Relaxed surfaces of Gd5Ru2O12 (C2/m)

Miller indices refer to the conventional cell with roughly a = 12.4 Å, b = 5.8 Å, c = 7.4 Å, beta = 107.5°. A slab's termination, or an adsorbate's site, needn't be the most stable one. Unless it was free, the lattice is the bulk crystal's, which may come from another functional.

A (11-2) slab with CO added as an adsorbate (1 C, 20 Gd, 49 O and 8 Ru atoms, net moment 2 μB), relaxed in r2SCAN with the first 38 atoms held:
78
Lattice="6.8841 0 0 0.0859 11.9569 0 0 0 27.1759" pbc="T T F"
O 5.879 10.028 6.481
O 6.521 7.293 6.84
O 3.206 9.234 6.824
O 2.927 1.405 6.986
O 6.584 3.268 7.027
Ru 4.913 8.341 6.979
O 3.908 6.665 7.103
Gd 2.444 11.275 7.608
Gd 5.075 1.722 7.658
Gd 1.863 3.308 7.674
Gd 5.701 5.256 7.728
Gd 1.826 7.498 7.719
O 0.136 0.201 8.074
Ru 6.117 10.404 8.338
O 4.111 3.606 8.438
O 1.063 5.4 8.408
O 0.955 9.525 8.46
O 4.482 11.457 8.492
O 5.142 8.736 8.816
O 1.378 2.374 9.589
O 5.582 1.611 9.943
O 2.144 11.621 9.936
Ru 0.422 0.7 10.014
O 5.463 5.7 9.961
O 2.295 7.534 9.963
O 6.415 10.955 10.341
Gd 4.723 3.62 10.682
Gd 0.769 5.903 10.672
Gd 4.49 7.689 10.784
Gd 1.342 9.475 10.826
Gd 4.27 11.766 10.875
O 2.6 4.463 11.232
Ru 1.592 2.718 11.516
O 6.699 7.844 11.522
O 3.305 1.833 11.586
O 6.862 3.774 11.576
O 3.532 9.673 11.555
O 0.619 1.053 11.949
O 3.873 6.636 12.707
O 4.521 3.925 13.09
O 1.192 5.866 13.084
O 1.04 9.991 13.136
Ru 2.899 4.975 13.154
O 4.776 11.806 13.168
O 1.897 3.232 13.442
Gd 0.303 7.895 13.795
Gd 3.234 10.182 13.848
Gd 3.75 1.806 13.97
Gd 6.661 4.092 13.969
Gd 6.965 11.949 13.962
O 5.037 8.695 14.269
Ru 4.077 6.998 14.632
O 2.204 0.199 14.688
O 5.93 2.011 14.701
O 5.806 6.097 14.716
O 2.436 8.036 14.728
O 3.124 5.325 15.082
O 6.429 10.924 16.073
O 0.398 4.126 16.217
O 0.106 8.21 16.192
O 3.597 10.173 16.221
O 3.475 2.294 16.251
Ru 5.338 9.262 16.296
O 4.344 7.483 16.568
Gd 2.633 0.321 16.898
Gd 5.744 2.508 16.925
Gd 2.647 4.393 16.995
Gd 6.306 6.01 16.997
Gd 2.182 8.319 17.037
O 0.637 1.127 17.465
O 4.808 4.465 17.614
O 1.597 6.297 17.667
Ru 6.369 11.5 17.906
O 4.808 0.584 18.085
O 5.595 9.704 18.125
O 1.569 10.383 18.272
C 0.836 10.894 19.233
O 0.951 10.964 20.415

A (11-2) slab with CO added as an adsorbate (1 C, 20 Gd, 49 O and 8 Ru atoms), relaxed in r2SCAN with the first 38 atoms held:
78
Lattice="6.8841 0 0 0.0859 11.9569 0 0 0 27.1759" pbc="T T F"
O 5.879 10.028 6.481
O 6.521 7.293 6.84
O 3.206 9.234 6.824
O 2.927 1.405 6.986
O 6.584 3.268 7.027
Ru 4.913 8.341 6.979
O 3.908 6.665 7.103
Gd 2.444 11.275 7.608
Gd 5.075 1.722 7.658
Gd 1.863 3.308 7.674
Gd 5.701 5.256 7.728
Gd 1.826 7.498 7.719
O 0.136 0.201 8.074
Ru 6.117 10.404 8.338
O 4.111 3.606 8.438
O 1.063 5.4 8.408
O 0.955 9.525 8.46
O 4.482 11.457 8.492
O 5.142 8.736 8.816
O 1.378 2.374 9.589
O 5.582 1.611 9.943
O 2.144 11.621 9.936
Ru 0.422 0.7 10.014
O 5.463 5.7 9.961
O 2.295 7.534 9.963
O 6.415 10.955 10.341
Gd 4.723 3.62 10.682
Gd 0.769 5.903 10.672
Gd 4.49 7.689 10.784
Gd 1.342 9.475 10.826
Gd 4.27 11.766 10.875
O 2.6 4.463 11.232
Ru 1.592 2.718 11.516
O 6.699 7.844 11.522
O 3.305 1.833 11.586
O 6.862 3.774 11.576
O 3.532 9.673 11.555
O 0.619 1.053 11.949
O 3.877 6.647 12.724
O 4.517 3.926 13.094
O 1.193 5.866 13.088
O 1.047 9.975 13.123
Ru 2.905 4.981 13.157
O 4.762 11.805 13.153
O 1.899 3.239 13.441
Gd 0.312 7.889 13.796
Gd 3.235 10.181 13.844
Gd 6.955 11.934 13.946
Gd 3.73 1.791 13.988
Gd 6.657 4.078 13.976
O 5.063 8.727 14.339
O 2.201 0.163 14.7
O 5.918 2 14.695
O 5.797 6.092 14.72
Ru 4.08 7.007 14.656
O 2.441 8.031 14.734
O 3.128 5.332 15.082
O 6.306 10.895 15.924
O 0.394 4.097 16.215
O 0.098 8.187 16.187
O 3.605 10.124 16.22
O 3.452 2.286 16.254
Ru 5.359 9.282 16.342
O 4.369 7.513 16.59
Gd 2.648 0.225 16.93
Gd 5.713 2.439 16.919
Gd 2.645 4.376 16.991
Gd 6.315 5.97 17.003
Gd 2.136 8.374 17.058
O 0.636 1.102 17.495
O 4.807 4.428 17.629
O 1.583 6.286 17.68
O 4.859 0.412 17.881
O 1.375 10.417 17.901
Ru 6.588 11.382 17.976
O 5.559 9.597 18.138
C 6.741 11.66 19.829
O 6.823 11.811 20.958

A (11-2) slab with CO added as an adsorbate (1 C, 20 Gd, 49 O and 8 Ru atoms, net moment 4 μB), relaxed in r2SCAN with the first 38 atoms held:
78
Lattice="6.8841 0 0 0.0859 11.9569 0 0 0 27.1759" pbc="T T F"
O 5.879 10.028 6.481
O 6.521 7.293 6.84
O 3.206 9.234 6.824
O 2.927 1.405 6.986
O 6.584 3.268 7.027
Ru 4.913 8.341 6.979
O 3.908 6.665 7.103
Gd 2.444 11.275 7.608
Gd 5.075 1.722 7.658
Gd 1.863 3.308 7.674
Gd 5.701 5.256 7.728
Gd 1.826 7.498 7.719
O 0.136 0.201 8.074
Ru 6.117 10.404 8.338
O 4.111 3.606 8.438
O 1.063 5.4 8.408
O 0.955 9.525 8.46
O 4.482 11.457 8.492
O 5.142 8.736 8.816
O 1.378 2.374 9.589
O 5.582 1.611 9.943
O 2.144 11.621 9.936
Ru 0.422 0.7 10.014
O 5.463 5.7 9.961
O 2.295 7.534 9.963
O 6.415 10.955 10.341
Gd 4.723 3.62 10.682
Gd 0.769 5.903 10.672
Gd 4.49 7.689 10.784
Gd 1.342 9.475 10.826
Gd 4.27 11.766 10.875
O 2.6 4.463 11.232
Ru 1.592 2.718 11.516
O 6.699 7.844 11.522
O 3.305 1.833 11.586
O 6.862 3.774 11.576
O 3.532 9.673 11.555
O 0.619 1.053 11.949
O 3.918 6.712 12.867
O 4.539 3.939 13.095
Ru 2.916 4.983 13.149
O 1.204 5.883 13.077
O 1.052 10.013 13.123
O 4.771 11.843 13.16
O 1.888 3.221 13.436
Gd 0.394 7.885 13.8
Gd 3.206 10.237 13.842
Gd 6.881 0.04 13.897
Gd 3.752 1.839 13.966
Gd 6.675 4.132 13.953
O 5.136 8.866 14.229
O 2.203 0.215 14.69
O 5.941 2.033 14.682
O 5.858 6.162 14.766
Ru 4.178 7.165 14.756
O 2.483 8.108 14.776
O 3.229 5.48 15.055
O 6.216 10.821 15.89
O 0.458 4.121 16.209
O 0.097 8.14 16.155
Ru 5.209 9.067 16.189
O 3.475 10.119 16.21
O 3.537 2.267 16.293
O 4.291 7.399 16.779
Gd 2.677 0.264 16.887
Gd 5.789 2.494 16.901
Gd 2.728 4.475 16.922
Gd 6.367 5.967 17.026
Gd 2.087 8.396 17.1
O 0.657 1.058 17.263
O 4.859 4.434 17.643
Ru 6.568 11.336 17.622
O 1.61 6.291 17.722
O 5.577 9.671 17.899
O 5.109 0.466 18.11
O 1.293 10.595 18.096
C 3.394 8.849 19.55
O 3.865 9.052 20.55

A (11-2) slab with CO added as an adsorbate (1 C, 20 Gd, 49 O and 8 Ru atoms, net moment 4 μB), relaxed in r2SCAN with the first 38 atoms held:
78
Lattice="6.8841 0 0 0.0859 11.9569 0 0 0 27.1759" pbc="T T F"
O 5.879 10.028 6.481
O 6.521 7.293 6.84
O 3.206 9.234 6.824
O 2.927 1.405 6.986
O 6.584 3.268 7.027
Ru 4.913 8.341 6.979
O 3.908 6.665 7.103
Gd 2.444 11.275 7.608
Gd 5.075 1.722 7.658
Gd 1.863 3.308 7.674
Gd 5.701 5.256 7.728
Gd 1.826 7.498 7.719
O 0.136 0.201 8.074
Ru 6.117 10.404 8.338
O 4.111 3.606 8.438
O 1.063 5.4 8.408
O 0.955 9.525 8.46
O 4.482 11.457 8.492
O 5.142 8.736 8.816
O 1.378 2.374 9.589
O 5.582 1.611 9.943
O 2.144 11.621 9.936
Ru 0.422 0.7 10.014
O 5.463 5.7 9.961
O 2.295 7.534 9.963
O 6.415 10.955 10.341
Gd 4.723 3.62 10.682
Gd 0.769 5.903 10.672
Gd 4.49 7.689 10.784
Gd 1.342 9.475 10.826
Gd 4.27 11.766 10.875
O 2.6 4.463 11.232
Ru 1.592 2.718 11.516
O 6.699 7.844 11.522
O 3.305 1.833 11.586
O 6.862 3.774 11.576
O 3.532 9.673 11.555
O 0.619 1.053 11.949
O 3.882 6.636 12.717
O 4.517 3.907 13.102
O 1.189 5.857 13.089
O 1.046 9.977 13.12
Ru 2.904 4.978 13.158
O 4.75 11.805 13.153
O 1.893 3.23 13.442
Gd 0.316 7.874 13.824
Gd 6.958 11.948 13.849
Gd 3.227 10.165 13.875
Gd 3.721 1.791 13.994
Gd 6.653 4.072 13.987
O 5.068 8.722 14.377
O 2.173 0.16 14.712
O 5.911 1.977 14.722
O 5.813 6.075 14.729
Ru 4.081 6.985 14.655
O 2.435 8.035 14.73
O 3.118 5.326 15.083
O 6.254 10.795 15.764
O 0.372 4.061 16.241
O 0.094 8.116 16.243
O 3.41 2.287 16.258
Ru 5.311 9.183 16.34
O 3.561 10.101 16.267
O 4.347 7.454 16.603
Gd 2.656 0.184 16.92
Gd 5.653 2.459 16.938
Gd 2.621 4.378 16.999
Gd 6.307 5.953 17.031
Gd 2.135 8.326 17.054
Ru 6.559 11.35 17.519
O 4.777 4.406 17.647
O 4.828 0.364 17.674
O 0.566 1.032 17.677
O 1.568 6.239 17.713
O 1.303 10.382 17.735
O 5.241 9.103 18.494
C 5.797 10.104 19.017
O 6.005 10.523 20.118

A (11-2) slab (20 Gd, 48 O and 8 Ru atoms), relaxed in HSE06+D4 with the first 38 atoms held:
76
Lattice="6.8841 0 0 0.0859 11.9569 0 0 0 27.1759" pbc="T T F"
O 5.879 10.028 6.481
O 6.521 7.293 6.84
O 3.206 9.234 6.824
O 2.927 1.405 6.986
O 6.584 3.268 7.027
Ru 4.913 8.341 6.979
O 3.908 6.665 7.103
Gd 2.444 11.275 7.608
Gd 5.075 1.722 7.658
Gd 1.863 3.308 7.674
Gd 5.701 5.256 7.728
Gd 1.826 7.498 7.719
O 0.136 0.201 8.074
Ru 6.117 10.404 8.338
O 4.111 3.606 8.438
O 1.063 5.4 8.408
O 0.955 9.525 8.46
O 4.482 11.457 8.492
O 5.142 8.736 8.816
O 1.378 2.374 9.589
O 5.582 1.611 9.943
O 2.144 11.621 9.936
Ru 0.422 0.7 10.014
O 5.463 5.7 9.961
O 2.295 7.534 9.963
O 6.415 10.955 10.341
Gd 4.723 3.62 10.682
Gd 0.769 5.903 10.672
Gd 4.49 7.689 10.784
Gd 1.342 9.475 10.826
Gd 4.27 11.766 10.875
O 2.6 4.463 11.232
Ru 1.592 2.718 11.516
O 6.699 7.844 11.522
O 3.305 1.833 11.586
O 6.862 3.774 11.576
O 3.532 9.673 11.555
O 0.619 1.053 11.949
O 3.865 6.626 12.708
O 4.496 3.922 13.083
Ru 2.896 4.97 13.141
O 1.198 5.847 13.076
O 1.047 9.967 13.105
O 4.762 11.797 13.135
O 1.893 3.235 13.417
Gd 0.309 7.872 13.773
Gd 3.236 10.164 13.82
Gd 6.969 11.949 13.866
Gd 3.719 1.779 13.973
Gd 6.642 4.064 13.958
O 5.033 8.659 14.289
Ru 4.064 6.975 14.616
O 2.198 0.145 14.675
O 5.904 1.986 14.672
O 5.777 6.076 14.685
O 2.444 8.007 14.695
O 3.121 5.328 15.053
O 6.309 10.883 15.807
O 0.08 8.179 16.13
O 3.422 2.275 16.227
O 0.372 4.073 16.188
O 3.631 10.096 16.166
Ru 5.334 9.216 16.266
O 4.349 7.474 16.539
Gd 2.669 0.167 16.898
Gd 5.666 2.423 16.891
Gd 2.624 4.372 16.944
Gd 6.291 5.952 16.958
Gd 2.123 8.352 17.001
O 0.564 0.977 17.497
O 4.783 4.408 17.585
O 1.552 6.27 17.624
Ru 6.541 11.277 17.614
O 4.869 0.373 17.758
O 1.361 10.402 17.764
O 5.604 9.638 18.124

A (11-2) slab with CO added as an adsorbate (1 C, 20 Gd, 49 O and 8 Ru atoms, net moment 4 μB), relaxed in HSE06+D4 with the first 38 atoms held:
78
Lattice="6.8841 0 0 0.0859 11.9569 0 0 0 27.1759" pbc="T T F"
O 5.879 10.028 6.481
O 6.521 7.293 6.84
O 3.206 9.234 6.824
O 2.927 1.405 6.986
O 6.584 3.268 7.027
Ru 4.913 8.341 6.979
O 3.908 6.665 7.103
Gd 2.444 11.275 7.608
Gd 5.075 1.722 7.658
Gd 1.863 3.308 7.674
Gd 5.701 5.256 7.728
Gd 1.826 7.498 7.719
O 0.136 0.201 8.074
Ru 6.117 10.404 8.338
O 4.111 3.606 8.438
O 1.063 5.4 8.408
O 0.955 9.525 8.46
O 4.482 11.457 8.492
O 5.142 8.736 8.816
O 1.378 2.374 9.589
O 5.582 1.611 9.943
O 2.144 11.621 9.936
Ru 0.422 0.7 10.014
O 5.463 5.7 9.961
O 2.295 7.534 9.963
O 6.415 10.955 10.341
Gd 4.723 3.62 10.682
Gd 0.769 5.903 10.672
Gd 4.49 7.689 10.784
Gd 1.342 9.475 10.826
Gd 4.27 11.766 10.875
O 2.6 4.463 11.232
Ru 1.592 2.718 11.516
O 6.699 7.844 11.522
O 3.305 1.833 11.586
O 6.862 3.774 11.576
O 3.532 9.673 11.555
O 0.619 1.053 11.949
O 3.867 6.624 12.691
O 4.504 3.931 13.073
Ru 2.896 4.972 13.134
O 1.202 5.856 13.07
O 1.042 9.984 13.122
O 4.774 11.804 13.149
O 1.897 3.239 13.416
Gd 0.306 7.887 13.767
Gd 3.235 10.178 13.821
Gd 3.748 1.802 13.939
Gd 6.652 4.09 13.932
Gd 6.96 11.94 13.939
O 5.024 8.663 14.232
Ru 4.074 6.985 14.586
O 2.203 0.194 14.651
O 5.923 2.013 14.659
O 5.79 6.096 14.669
O 2.446 8.009 14.679
O 3.136 5.337 15.046
O 6.405 10.907 16.009
O 0.093 8.212 16.14
O 3.472 2.28 16.215
O 0.396 4.122 16.166
Ru 5.321 9.245 16.243
O 3.582 10.144 16.164
O 4.338 7.473 16.504
Gd 2.627 0.307 16.838
Gd 5.749 2.506 16.866
Gd 2.647 4.387 16.938
Gd 6.3 6.002 16.937
Gd 2.173 8.297 16.967
O 0.619 1.083 17.404
O 4.806 4.458 17.548
O 1.588 6.282 17.603
Ru 6.355 11.467 17.828
O 4.839 0.567 18.018
O 5.553 9.724 18.052
O 1.542 10.359 18.182
C 0.817 10.84 19.145
O 0.925 10.898 20.322

A (11-2) slab with H added as an adsorbate (20 Gd, 1 H, 48 O and 8 Ru atoms, net moment 1 μB), relaxed in r2SCAN with the first 20 atoms held:
77
Lattice="6.8841 0 0 0.0859 11.9569 0 0 0 27.1759" pbc="T T F"
O 5.878 10.029 6.481
O 6.52 7.295 6.84
O 3.204 9.234 6.825
O 2.925 1.406 6.986
O 6.582 3.269 7.027
Ru 4.911 8.342 6.98
O 3.907 6.666 7.105
Gd 2.441 11.276 7.609
Gd 5.073 1.724 7.659
Gd 1.861 3.309 7.674
Gd 5.699 5.257 7.729
Gd 1.824 7.499 7.72
O 0.133 0.201 8.074
Ru 6.115 10.405 8.338
O 4.109 3.607 8.438
O 1.062 5.401 8.409
O 0.953 9.526 8.461
O 4.48 11.457 8.493
O 5.141 8.737 8.817
O 1.376 2.375 9.589
O 5.58 1.611 9.945
O 2.143 11.623 9.939
Ru 0.42 0.699 10.023
O 5.46 5.703 9.96
O 2.291 7.538 9.962
O 6.413 10.953 10.342
Gd 4.719 3.621 10.678
Gd 0.766 5.905 10.666
Gd 4.484 7.691 10.775
Gd 1.338 9.483 10.826
Gd 4.275 11.768 10.878
O 2.592 4.458 11.225
Ru 1.584 2.708 11.516
O 6.696 7.85 11.519
O 3.305 1.832 11.585
O 6.858 3.772 11.571
O 3.526 9.68 11.561
O 0.614 1.044 11.964
O 3.857 6.644 12.706
O 4.513 3.928 13.093
Ru 2.892 4.973 13.147
O 1.182 5.864 13.082
O 1.037 9.985 13.128
O 4.771 11.804 13.166
O 1.89 3.23 13.438
Gd 0.302 7.886 13.782
Gd 3.226 10.188 13.841
Gd 3.736 1.801 13.991
Gd 6.653 4.082 13.978
Gd 6.963 11.946 13.968
O 5.036 8.702 14.314
Ru 4.048 6.985 14.646
O 2.217 0.168 14.718
O 5.927 2.004 14.708
O 5.781 6.094 14.713
O 2.42 8.05 14.728
O 3.1 5.324 15.078
O 6.344 10.891 15.977
O 3.467 2.334 16.243
O 0.385 4.129 16.217
O 0.072 8.186 16.188
O 3.645 10.133 16.241
Ru 5.323 9.222 16.26
O 4.308 7.456 16.574
Gd 5.71 2.48 16.941
Gd 2.729 0.262 16.951
Gd 2.631 4.401 17.004
Gd 6.293 5.987 17.002
Gd 2.11 8.396 17.038
O 0.719 1.204 17.526
O 4.794 4.451 17.658
O 1.56 6.317 17.693
Ru 6.703 11.488 17.783
O 4.932 0.473 17.892
O 1.475 10.503 17.912
O 5.688 9.663 18.225
H 4.885 9.894 18.705

A (11-2) slab with H added as an adsorbate (20 Gd, 1 H, 48 O and 8 Ru atoms, net moment 1 μB), relaxed in r2SCAN with the first 20 atoms held:
77
Lattice="6.8841 0 0 0.0859 11.9569 0 0 0 27.1759" pbc="T T F"
O 5.878 10.029 6.481
O 6.52 7.295 6.84
O 3.204 9.234 6.825
O 2.925 1.406 6.986
O 6.582 3.269 7.027
Ru 4.911 8.342 6.98
O 3.907 6.666 7.105
Gd 2.441 11.276 7.609
Gd 5.073 1.724 7.659
Gd 1.861 3.309 7.674
Gd 5.699 5.257 7.729
Gd 1.824 7.499 7.72
O 0.133 0.201 8.074
Ru 6.115 10.405 8.338
O 4.109 3.607 8.438
O 1.062 5.401 8.409
O 0.953 9.526 8.461
O 4.48 11.457 8.493
O 5.141 8.737 8.817
O 1.376 2.375 9.589
O 5.579 1.612 9.943
O 2.141 11.621 9.938
Ru 0.419 0.701 10.02
O 5.464 5.702 9.96
O 2.296 7.536 9.963
O 6.413 10.955 10.344
Gd 4.724 3.623 10.68
Gd 0.771 5.906 10.67
Gd 4.493 7.69 10.785
Gd 1.34 9.476 10.827
Gd 4.266 11.766 10.871
O 2.602 4.461 11.231
Ru 1.592 2.716 11.516
O 6.703 7.847 11.523
O 3.305 1.833 11.582
O 6.864 3.779 11.574
O 3.53 9.674 11.559
O 0.612 1.054 11.957
O 3.895 6.639 12.724
O 4.523 3.916 13.097
O 1.201 5.865 13.087
O 1.041 9.978 13.128
Ru 2.911 4.98 13.156
O 4.751 11.809 13.156
O 1.9 3.236 13.442
Gd 0.319 7.887 13.807
Gd 3.234 10.177 13.85
Gd 6.943 11.934 13.909
Gd 3.73 1.798 13.994
Gd 6.662 4.081 13.976
O 5.064 8.72 14.34
O 2.167 0.175 14.692
O 5.927 2.003 14.708
O 5.823 6.09 14.73
Ru 4.096 7.009 14.661
O 2.454 8.033 14.723
O 3.138 5.332 15.083
O 6.236 11.046 15.959
O 0.395 4.076 16.236
O 0.12 8.224 16.183
O 3.621 10.147 16.211
O 3.468 2.269 16.26
Ru 5.37 9.305 16.329
O 4.391 7.509 16.584
Gd 2.577 0.2 16.906
Gd 5.715 2.459 16.924
Gd 2.647 4.39 16.984
Gd 6.322 5.995 17.005
Gd 2.177 8.376 17.048
O 4.818 4.419 17.632
O 0.568 1.029 17.671
O 1.585 6.271 17.679
Ru 6.643 11.24 17.836
O 1.482 10.385 17.883
O 4.713 0.467 18.077
O 5.626 9.636 18.243
H 4.615 0.377 19.03

A (11-2) slab with H added as an adsorbate (20 Gd, 1 H, 48 O and 8 Ru atoms, net moment 1 μB), relaxed in r2SCAN with the first 20 atoms held:
77
Lattice="6.8841 0 0 0.0859 11.9569 0 0 0 27.1759" pbc="T T F"
O 5.878 10.029 6.481
O 6.52 7.295 6.84
O 3.204 9.234 6.825
O 2.925 1.406 6.986
O 6.582 3.269 7.027
Ru 4.911 8.342 6.98
O 3.907 6.666 7.105
Gd 2.441 11.276 7.609
Gd 5.073 1.724 7.659
Gd 1.861 3.309 7.674
Gd 5.699 5.257 7.729
Gd 1.824 7.499 7.72
O 0.133 0.201 8.074
Ru 6.115 10.405 8.338
O 4.109 3.607 8.438
O 1.062 5.401 8.409
O 0.953 9.526 8.461
O 4.48 11.457 8.493
O 5.141 8.737 8.817
O 1.376 2.375 9.589
O 5.58 1.612 9.944
O 2.141 11.62 9.936
Ru 0.42 0.702 10.014
O 5.461 5.699 9.961
O 2.289 7.534 9.961
O 6.414 10.957 10.34
Gd 4.718 3.625 10.684
Gd 0.77 5.907 10.674
Gd 4.478 7.67 10.795
Gd 1.333 9.473 10.825
Gd 4.269 11.76 10.862
O 2.602 4.467 11.235
Ru 1.593 2.724 11.52
O 6.691 7.846 11.526
O 3.306 1.827 11.58
O 6.859 3.775 11.575
O 3.529 9.67 11.557
O 0.62 1.058 11.95
O 3.862 6.64 12.736
O 4.513 3.897 13.114
O 1.165 5.855 13.085
O 1.031 9.989 13.104
O 4.776 11.798 13.144
Ru 2.901 4.995 13.16
O 1.889 3.22 13.45
Gd 0.287 7.864 13.8
Gd 3.234 10.149 13.828
Gd 0.096 11.946 13.873
Gd 3.74 1.775 13.952
Gd 6.646 4.091 13.959
O 5.046 8.684 14.4
O 2.208 0.145 14.709
O 5.921 1.985 14.726
Ru 4.045 7.001 14.705
O 2.364 8.114 14.748
O 5.823 6.046 14.762
O 3.062 5.354 15.127
O 6.359 10.873 15.865
O 3.436 2.275 16.244
O 3.648 10.144 16.232
O 0.377 4.106 16.295
O 0.089 8.127 16.276
Ru 5.362 9.226 16.387
O 4.33 7.521 16.727
Gd 2.676 0.189 16.93
Gd 5.709 2.418 16.92
Gd 2.623 4.218 16.897
Gd 6.156 5.957 16.975
Gd 2.176 8.49 16.972
O 0.605 1.045 17.56
O 4.73 4.396 17.648
Ru 6.56 11.317 17.696
O 4.873 0.409 17.827
O 1.4 10.435 17.849
O 1.543 6.267 17.974
O 5.6 9.649 18.238
H 1.687 6.295 18.925

A (11-2) slab with H added as an adsorbate (20 Gd, 1 H, 48 O and 8 Ru atoms, net moment 1 μB), relaxed in r2SCAN with the first 20 atoms held:
77
Lattice="6.8841 0 0 0.0859 11.9569 0 0 0 27.1759" pbc="T T F"
O 5.878 10.029 6.481
O 6.52 7.295 6.84
O 3.204 9.234 6.825
O 2.925 1.406 6.986
O 6.582 3.269 7.027
Ru 4.911 8.342 6.98
O 3.907 6.666 7.105
Gd 2.441 11.276 7.609
Gd 5.073 1.724 7.659
Gd 1.861 3.309 7.674
Gd 5.699 5.257 7.729
Gd 1.824 7.499 7.72
O 0.133 0.201 8.074
Ru 6.115 10.405 8.338
O 4.109 3.607 8.438
O 1.062 5.401 8.409
O 0.953 9.526 8.461
O 4.48 11.457 8.493
O 5.141 8.737 8.817
O 1.376 2.375 9.589
O 5.578 1.611 9.944
O 2.141 11.622 9.937
Ru 0.419 0.702 10.014
O 5.464 5.699 9.96
O 2.294 7.535 9.959
O 6.414 10.957 10.342
Gd 4.718 3.624 10.68
Gd 0.774 5.907 10.671
Gd 4.483 7.672 10.797
Gd 1.339 9.474 10.82
Gd 4.267 11.759 10.869
O 2.602 4.464 11.233
Ru 1.593 2.722 11.52
O 6.7 7.847 11.519
O 3.3 1.825 11.586
O 6.858 3.778 11.569
O 3.529 9.67 11.561
O 0.613 1.06 11.951
O 3.871 6.635 12.733
O 4.518 3.883 13.102
O 1.178 5.849 13.089
O 1.034 9.993 13.104
Ru 2.911 4.989 13.156
O 4.761 11.802 13.152
O 1.881 3.221 13.455
Gd 0.306 7.873 13.791
Gd 3.223 10.149 13.843
Gd 6.629 4.09 13.938
Gd 0.085 11.94 13.868
Gd 3.72 1.783 13.972
O 5.042 8.695 14.382
O 2.198 0.16 14.722
O 5.91 1.97 14.731
O 5.873 6.068 14.749
Ru 4.07 6.997 14.698
O 2.382 8.08 14.75
O 3.141 5.313 15.124
O 6.324 10.917 15.867
O 0.086 8.203 16.22
O 3.624 10.143 16.236
O 3.444 2.328 16.29
O 0.278 4.071 16.299
Ru 5.336 9.255 16.367
O 4.369 7.521 16.713
Gd 2.663 0.193 16.943
Gd 5.696 2.337 16.906
Gd 2.428 4.332 16.888
Gd 6.295 6.092 16.949
Gd 2.166 8.384 17.017
O 0.586 1.037 17.549
O 1.532 6.26 17.647
Ru 6.555 11.285 17.711
O 4.855 0.393 17.847
O 1.382 10.423 17.867
O 4.726 4.432 17.955
O 5.59 9.627 18.231
H 4.666 4.524 18.911

A (310) slab (20 Gd, 48 O and 8 Ru atoms), relaxed in r2SCAN:
76
Lattice="7.4285 0 0 -1.8903 10.5974 0 0 0 30.0945" pbc="T T F"
O 0.325 3.186 8.597
O 3.367 3.184 8.587
Ru 1.855 2.462 9.164
O 5.543 5.745 9.433
O -0.067 9.139 9.386
O 3.735 9.382 9.56
Gd 5.465 7.889 9.931
Gd 1.962 8.174 10.003
O 0.571 1.036 10.069
O 3.096 1.015 10.061
Gd 5.618 0.943 10.237
Gd -0.237 4.598 10.367
Gd 3.867 4.633 10.417
O 1.836 3.539 10.786
O 5.537 3.176 10.874
O 0.184 6.82 10.944
Ru -0.062 10.403 10.853
O 3.501 6.858 10.987
O -1.369 9.004 11.813
O 1.327 9.123 11.834
O 5.557 0.745 12.416
O 1.844 0.769 12.587
Ru 0.008 7.786 12.625
O -0.036 4.33 12.659
O 3.729 4.441 12.713
Gd 1.931 2.982 13.109
Gd 5.456 2.967 13.186
O 5.999 6.642 13.327
Gd 3.68 6.688 13.387
O 1.404 6.66 13.454
Gd 5.46 10.36 13.632
Gd 1.868 10.413 13.718
O 3.672 8.921 14.082
Ru -0.028 5.525 14.175
O -0.044 8.971 14.164
O -0.013 1.998 14.252
O 3.696 2.032 14.371
O 1.302 4.248 15.02
O 6.081 4.256 15.067
O 3.686 6.473 15.716
O -0.033 6.506 15.835
Ru -0.018 2.979 15.912
O 5.536 10.131 15.923
O 1.82 10.181 16.005
Gd 3.625 8.689 16.37
Gd 0.033 8.742 16.455
O 5.978 1.844 16.633
Gd 3.703 1.816 16.7
O 1.383 1.863 16.76
Gd 1.926 5.538 16.901
Gd 5.451 5.522 16.978
O 3.654 4.064 17.374
O -0.01 4.174 17.428
Ru -0.054 0.718 17.462
O 5.538 7.736 17.5
O 1.826 7.759 17.671
O 4.166 9.979 18.254
O -0.567 10.097 18.274
O 3.881 1.646 19.1
O -0.229 1.684 19.143
O 1.846 5.328 19.213
Ru 5.554 8.699 19.234
O 5.547 4.965 19.301
Gd 0.191 3.907 19.72
Gd 3.516 3.871 19.67
Gd 1.765 7.561 19.85
O -0.617 7.468 20.018
O 4.287 7.489 20.026
Gd 5.421 0.33 20.084
Gd 1.918 0.615 20.156
O 1.757 9.72 20.527
O 1.84 2.759 20.654
O 5.559 9.962 20.701
Ru 5.527 6.042 20.923
O -0.371 5.318 21.49
O 4.016 5.321 21.5
